Relaxed structures: Fm-3m K2O(110) on Fm-3m MgO(100)

3 cells of K2O(110) on 10 of MgO(100), with [001] along [01-3]; the film is strained by +4.5% and −1.5% in the plane and +0.1% along its normal. The learned potential PET-MAD placed the film on the substrate, for up to three pairs of terminations. DFT then relaxed up to 6 Å on each side of the interface, with the rest of the substrate held and the rest of the film rigid, and the same atoms of each slab alone.

The interface (54 K, 90 Mg and 117 O atoms), relaxed in r2SCAN+rVV10:
261
Lattice="2.9591 5.9181 0 -11.8363 5.9181 0 0 0 51.2" pbc="T T F"
O -1.482 1.479 6.826
Mg -2.962 2.959 6.842
Mg -0.003 2.959 6.842
O -7.4 4.438 6.826
O -4.441 4.438 6.826
O -1.482 4.438 6.826
O 1.477 4.438 6.826
Mg -8.88 5.918 6.842
Mg -5.921 5.918 6.842
Mg -2.962 5.918 6.842
Mg -0.003 5.918 6.842
Mg 2.956 5.918 6.842
O -10.359 7.397 6.826
O -7.4 7.397 6.826
O -4.441 7.397 6.826
O -1.482 7.397 6.826
Mg -8.88 8.877 6.842
Mg -5.921 8.877 6.842
Mg -2.962 8.877 6.842
O -7.4 10.357 6.826
Mg -1.482 1.479 8.93
O -2.962 2.958 8.949
O -0.003 2.958 8.949
Mg -7.4 4.439 8.93
Mg -4.441 4.439 8.93
Mg -1.482 4.439 8.93
Mg 1.477 4.439 8.93
O -8.88 5.918 8.949
O -5.921 5.918 8.949
O -2.962 5.918 8.949
O -0.003 5.918 8.949
O 2.956 5.918 8.949
Mg -10.359 7.397 8.93
Mg -7.4 7.397 8.93
Mg -4.441 7.397 8.93
Mg -1.482 7.398 8.93
O -8.88 8.877 8.949
O -5.921 8.877 8.949
O -2.962 8.877 8.949
Mg -7.4 10.357 8.93
O -1.481 1.479 11.042
Mg -2.961 2.959 11.025
Mg -0.002 2.959 11.025
O -7.4 4.438 11.042
O -4.44 4.438 11.042
O -1.481 4.438 11.042
O 1.478 4.438 11.042
Mg -8.879 5.918 11.025
Mg -5.92 5.918 11.025
Mg -2.961 5.918 11.025
Mg -0.002 5.918 11.025
Mg 2.957 5.918 11.025
O -10.359 7.397 11.042
O -7.4 7.397 11.042
O -4.44 7.397 11.042
O -1.481 7.397 11.042
Mg -8.879 8.877 11.025
Mg -5.92 8.877 11.025
Mg -2.961 8.877 11.025
O -7.4 10.356 11.042
O 0 0 13.125
Mg -1.48 1.48 13.125
O -5.918 2.959 13.125
O -2.959 2.959 13.125
O 0 2.959 13.125
Mg -7.398 4.439 13.125
Mg -4.439 4.439 13.125
Mg -1.48 4.439 13.125
Mg 1.479 4.439 13.125
O -8.877 5.918 13.125
O -5.918 5.918 13.125
O -2.959 5.918 13.125
O 0 5.918 13.125
Mg -10.357 7.398 13.125
Mg -7.398 7.398 13.125
Mg -4.439 7.398 13.125
Mg -1.479 7.398 13.125
O -8.877 8.877 13.125
O -5.918 8.877 13.125
Mg -7.398 10.357 13.125
Mg 0 0 15.217
O -1.48 1.48 15.217
Mg -5.918 2.959 15.217
Mg -2.959 2.959 15.217
Mg 0 2.959 15.217
O -7.398 4.439 15.217
O -4.439 4.439 15.217
O -1.48 4.439 15.217
O 1.479 4.439 15.217
Mg -8.877 5.918 15.217
Mg -5.918 5.918 15.217
Mg -2.959 5.918 15.217
Mg 0 5.918 15.217
O -10.357 7.398 15.217
O -7.398 7.398 15.217
O -4.439 7.398 15.217
O -1.479 7.398 15.217
Mg -8.877 8.877 15.217
Mg -5.918 8.877 15.217
O -7.398 10.357 15.217
O 0 0 17.309
Mg -1.48 1.48 17.309
O -5.918 2.959 17.309
O -2.959 2.959 17.309
O 0 2.959 17.309
Mg -7.398 4.439 17.309
Mg -4.439 4.439 17.309
Mg -1.48 4.439 17.309
Mg 1.479 4.439 17.309
O -8.877 5.918 17.309
O -5.918 5.918 17.309
O -2.959 5.918 17.309
O 0 5.918 17.309
Mg -10.357 7.398 17.309
Mg -7.398 7.398 17.309
Mg -4.439 7.398 17.309
Mg -1.479 7.398 17.309
O -8.877 8.877 17.309
O -5.918 8.877 17.309
Mg -7.398 10.357 17.309
Mg -0.004 0.002 19.417
O -1.475 1.482 19.416
Mg -2.948 2.95 19.41
Mg -5.911 2.956 19.402
Mg 0.004 2.958 19.417
O -7.399 4.439 19.41
O -4.437 4.438 19.41
O -1.483 4.429 19.412
O 1.48 4.439 19.408
Mg -8.888 5.928 19.41
Mg -5.925 5.922 19.402
Mg -2.946 5.912 19.399
Mg 0.011 5.907 19.411
O -10.361 7.395 19.416
O -7.396 7.396 19.41
O -4.438 7.398 19.407
O -1.481 7.4 19.41
Mg -8.888 8.888 19.411
Mg -5.931 8.884 19.399
O -7.394 10.366 19.412
O 0.002 0.01 21.531
Mg -1.512 1.434 21.541
O -2.961 2.948 21.526
O -0.002 2.949 21.531
O -5.911 2.969 21.505
Mg -4.431 4.423 21.487
Mg -7.405 4.455 21.486
Mg -1.439 4.458 21.531
O -8.875 5.931 21.525
O -5.925 5.909 21.506
O -2.958 5.909 21.491
O 0.006 5.908 21.466
Mg -10.324 7.443 21.54
Mg -7.439 7.438 21.528
Mg -4.438 7.398 21.468
Mg -1.438 7.359 21.528
O -8.883 8.888 21.465
O -5.919 8.886 21.491
Mg -7.437 10.336 21.531
Mg 1.48 4.439 21.584
Mg 0.007 2.965 23.533
Mg -5.887 5.924 23.549
Mg -2.956 5.933 23.502
Mg 2.954 5.909 23.533
O -4.437 7.397 23.531
Mg -5.919 8.861 23.503
Mg -2.991 8.874 23.548
Mg -2.938 2.917 23.565
Mg -8.897 5.962 23.563
O -7.398 4.442 23.711
O -4.438 4.437 23.713
O -1.533 4.414 23.653
O -7.358 7.377 23.718
O -1.52 7.421 23.715
O -7.342 10.382 23.652
O -1.455 1.485 23.76
O 1.479 4.439 23.79
O -10.381 7.391 23.761
Mg -0.1 5.841 24.287
Mg -8.778 8.963 24.291
O -0.315 5.683 26.308
O -8.56 9.143 26.311
K 0.67 3.095 26.388
K -3.329 5.077 26.414
K 2.291 5.888 26.383
K -7.052 6.918 26.445
K -1.859 7.876 26.442
K -5.622 9.733 26.416
O -4.461 7.404 26.927
O -0.019 1.506 28.578
O -3.876 3.526 28.615
K -1.23 4.069 28.604
O -8.003 5.381 28.617
K 0.289 7.036 28.567
K -9.208 7.778 28.558
K -7.693 10.745 28.606
K -5.233 5.903 28.817
K -3.682 8.926 28.799
K 0.738 2.983 30.84
O -0.493 5.455 30.849
K 2.2 5.959 30.843
K -3.192 4.97 30.892
K -7.212 6.941 30.877
K -1.7 7.906 30.876
O -8.414 9.388 30.851
K -5.708 9.873 30.893
O -4.453 7.42 30.983
O -0.014 1.505 33.102
O -3.959 3.477 33.102
K -1.247 3.97 33.102
O -7.904 5.45 33.102
K -5.192 5.943 33.102
K 0.233 6.93 33.102
K -9.137 7.916 33.102
K -3.712 8.902 33.102
K -7.658 10.875 33.102
K 0.726 2.984 35.343
K -3.219 4.957 35.343
O -0.507 5.45 35.343
K 2.206 5.943 35.343
K -7.165 6.93 35.343
O -4.452 7.423 35.343
K -1.74 7.916 35.343
O -8.398 9.396 35.343
K -5.685 9.889 35.343
O -0.014 1.505 37.584
O -3.959 3.477 37.584
K -1.247 3.97 37.584
O -7.904 5.45 37.584
K -5.192 5.943 37.584
K 0.233 6.93 37.584
K -9.137 7.916 37.584
K -3.712 8.902 37.584
K -7.658 10.875 37.584
K 0.726 2.984 39.826
K -3.219 4.957 39.826
O -0.507 5.45 39.826
K 2.206 5.943 39.826
K -7.165 6.93 39.826
O -4.452 7.423 39.826
K -1.74 7.916 39.826
O -8.398 9.396 39.826
K -5.685 9.889 39.826
K -1.254 3.953 42.045
K -5.199 5.925 42.045
K 0.236 6.94 42.047
K -9.145 7.898 42.045
K -3.71 8.913 42.047
K -7.655 10.886 42.047
O -0.017 1.501 42.189
O -3.962 3.474 42.189
O -7.908 5.447 42.189
O -0.505 5.444 44.055
O -4.45 7.417 44.055
O -8.396 9.39 44.055
K 0.792 3.103 44.368
K -3.154 5.076 44.368
K 2.15 5.824 44.367
K -7.099 7.048 44.368
K -1.796 7.797 44.367
K -5.741 9.77 44.367

The strained slab of Fm-3m K2O(110) alone (54 K and 27 O atoms), relaxed in r2SCAN+rVV10:
81
Lattice="2.9591 5.9181 0 -11.8363 5.9181 0 0 0 32" pbc="T T F"
K 0.79 3.105 7.018
K -3.155 5.077 7.018
K 2.154 5.835 7.019
K -7.101 7.05 7.018
K -1.791 7.808 7.019
K -5.737 9.781 7.019
O -0.501 5.456 7.313
O -4.446 7.428 7.313
O -8.392 9.401 7.313
O -0.009 1.51 9.158
O -3.954 3.482 9.158
O -7.899 5.455 9.158
K -1.252 3.954 9.319
K -5.198 5.926 9.319
K 0.248 6.956 9.319
K -9.143 7.899 9.319
K -3.697 8.928 9.319
K -7.643 10.901 9.319
K 0.733 2.995 11.515
K -3.212 4.968 11.515
K 2.206 5.94 11.515
K -7.158 6.94 11.515
K -1.739 7.913 11.515
K -5.685 9.886 11.515
O -0.503 5.454 11.564
O -4.449 7.427 11.564
O -8.394 9.399 11.564
O -0.01 1.508 13.749
O -3.956 3.481 13.749
K -1.243 3.974 13.749
O -7.901 5.453 13.749
K -5.188 5.947 13.749
K 0.236 6.933 13.749
K -9.134 7.919 13.749
K -3.709 8.906 13.749
K -7.654 10.878 13.749
K 0.73 2.987 15.991
K -3.216 4.96 15.991
O -0.503 5.453 15.991
K 2.209 5.946 15.991
K -7.161 6.933 15.991
O -4.449 7.426 15.991
K -1.736 7.919 15.991
O -8.394 9.399 15.991
K -5.682 9.892 15.991
O -0.01 1.508 18.232
O -3.956 3.481 18.232
K -1.243 3.974 18.232
O -7.901 5.453 18.232
K -5.188 5.947 18.232
K 0.236 6.933 18.232
K -9.134 7.919 18.232
K -3.709 8.906 18.232
K -7.654 10.878 18.232
K 0.73 2.987 20.473
K -3.216 4.96 20.473
O -0.503 5.453 20.473
K 2.209 5.946 20.473
K -7.161 6.933 20.473
O -4.449 7.426 20.473
K -1.736 7.919 20.473
O -8.394 9.399 20.473
K -5.682 9.892 20.473
K -1.25 3.956 22.692
K -5.196 5.929 22.692
K 0.239 6.944 22.694
K -9.141 7.901 22.692
K -3.706 8.916 22.694
K -7.652 10.889 22.694
O -0.013 1.505 22.836
O -3.959 3.477 22.836
O -7.904 5.45 22.836
O -0.501 5.448 24.702
O -4.447 7.42 24.702
O -8.392 9.393 24.702
K 0.795 3.106 25.015
K -3.15 5.079 25.015
K 2.153 5.828 25.014
K -7.095 7.052 25.015
K -1.792 7.8 25.014
K -5.737 9.773 25.014
